Relaxed structures: P-3m1 Sc2C(0001) on P63/mmc Be(0001)

4 cells of Sc2C(0001) on 9 of Be(0001), with [2-1-10] along [11-20]; the film is strained by +2.1% and +2.1% in the plane and +0.3% along its normal. The learned potential PET-MAD placed the film on the substrate, for up to three pairs of terminations. DFT then relaxed up to 6 Å on each side of the interface, with the rest of the substrate held and the rest of the film rigid, and the same atoms of each slab alone.

The interface (54 Be, 12 C and 24 Sc atoms), relaxed in r2SCAN+rVV10:
90
Lattice="6.7842 0 0 -3.3921 5.8753 0 0 0 38.4" pbc="T T F"
Be -0.001 1.306 6.826
Be 2.261 1.306 6.826
Be 4.522 1.306 6.826
Be -1.132 3.265 6.826
Be 1.13 3.265 6.826
Be 3.391 3.265 6.826
Be -2.262 5.223 6.826
Be -0.001 5.223 6.826
Be 2.261 5.223 6.826
Be 1.131 0.656 8.656
Be 3.392 0.656 8.656
Be 5.654 0.656 8.656
Be 0 2.614 8.656
Be 2.262 2.614 8.656
Be 4.523 2.614 8.656
Be -1.131 4.573 8.656
Be 1.131 4.573 8.656
Be 3.392 4.573 8.656
Be 0.003 1.307 10.442
Be 2.264 1.307 10.442
Be 4.526 1.307 10.442
Be -1.128 3.266 10.442
Be 1.134 3.266 10.442
Be 3.395 3.266 10.442
Be -2.259 5.224 10.442
Be 0.003 5.224 10.442
Be 2.264 5.224 10.442
Be 1.136 0.655 12.244
Be 3.394 0.655 12.244
Be 5.657 0.655 12.243
Be 0.003 2.612 12.248
Be 2.265 2.609 12.242
Be 4.527 2.611 12.247
Be -1.126 4.572 12.245
Be 1.133 4.571 12.239
Be 3.398 4.57 12.238
Be 0.008 1.309 14.05
Be 1.132 3.256 14.034
Be 3.395 3.255 14.034
Be -2.248 5.231 14.04
Be -0.005 5.229 14.043
Be 2.265 5.228 14.012
Be 2.264 1.304 14.062
Be 4.521 1.307 14.051
Be -1.128 3.267 14.06
Be 5.66 0.622 15.822
Be 1.155 4.572 15.763
Be 3.382 4.571 15.756
Be 1.116 0.638 15.932
Be 3.417 0.639 15.937
Be 0.023 2.616 15.931
Be 2.268 2.643 15.865
Be 4.512 2.618 15.928
Be -1.126 4.574 15.925
Sc 2.245 1.543 18.339
Sc 5.637 1.541 18.341
Sc 0.55 4.484 18.322
Sc 3.941 4.484 18.32
C 0.549 2.525 19.535
C 3.942 2.526 19.537
C -1.146 5.457 19.538
C 2.247 5.457 19.534
Sc 0.546 0.563 20.741
Sc 3.942 0.562 20.741
Sc -1.149 3.506 20.741
Sc 2.244 3.508 20.739
Sc 2.237 1.569 23.948
Sc 5.629 1.569 23.948
Sc 0.541 4.506 23.948
Sc 3.933 4.506 23.948
C 0.541 2.548 25.168
C 3.933 2.548 25.168
C -1.155 5.486 25.168
C 2.237 5.486 25.168
Sc 0.541 0.59 26.387
Sc 3.933 0.59 26.387
Sc -1.155 3.527 26.387
Sc 2.237 3.527 26.387
Sc 2.249 1.561 29.379
Sc 5.641 1.561 29.379
Sc 0.553 4.499 29.379
Sc 3.945 4.499 29.379
C 0.551 2.541 30.639
C 3.943 2.541 30.639
C -1.145 5.479 30.639
C 2.247 5.479 30.639
Sc 0.552 0.582 31.765
Sc 3.945 0.582 31.765
Sc -1.143 3.519 31.765
Sc 2.249 3.519 31.765

The strained slab of P-3m1 Sc2C(0001) alone (12 C and 24 Sc atoms), relaxed in r2SCAN+rVV10:
36
Lattice="6.7842 0 0 -3.3921 5.8753 0 0 0 26.88" pbc="T T F"
Sc 2.249 1.55 6.772
Sc 5.641 1.55 6.772
Sc 0.553 4.488 6.772
Sc 3.945 4.488 6.772
C 0.555 2.528 7.814
C 3.947 2.528 7.814
C -1.141 5.466 7.814
C 2.251 5.466 7.814
Sc 0.554 0.571 9.145
Sc 3.946 0.571 9.145
Sc -1.142 3.509 9.145
Sc 2.25 3.509 9.145
Sc 2.244 1.564 12.237
Sc 5.636 1.564 12.237
Sc 0.547 4.502 12.237
Sc 3.939 4.502 12.237
C 0.548 2.543 13.457
C 3.94 2.543 13.457
C -1.149 5.481 13.457
C 2.244 5.481 13.457
Sc 0.547 0.585 14.676
Sc 3.939 0.585 14.676
Sc -1.149 3.522 14.676
Sc 2.243 3.522 14.676
Sc 2.256 1.557 17.668
Sc 5.648 1.557 17.668
Sc 0.56 4.494 17.668
Sc 3.952 4.494 17.668
C 0.558 2.537 18.929
C 3.95 2.537 18.929
C -1.138 5.474 18.929
C 2.254 5.474 18.929
Sc 0.559 0.577 20.054
Sc 3.951 0.577 20.054
Sc -1.137 3.514 20.054
Sc 2.255 3.514 20.054
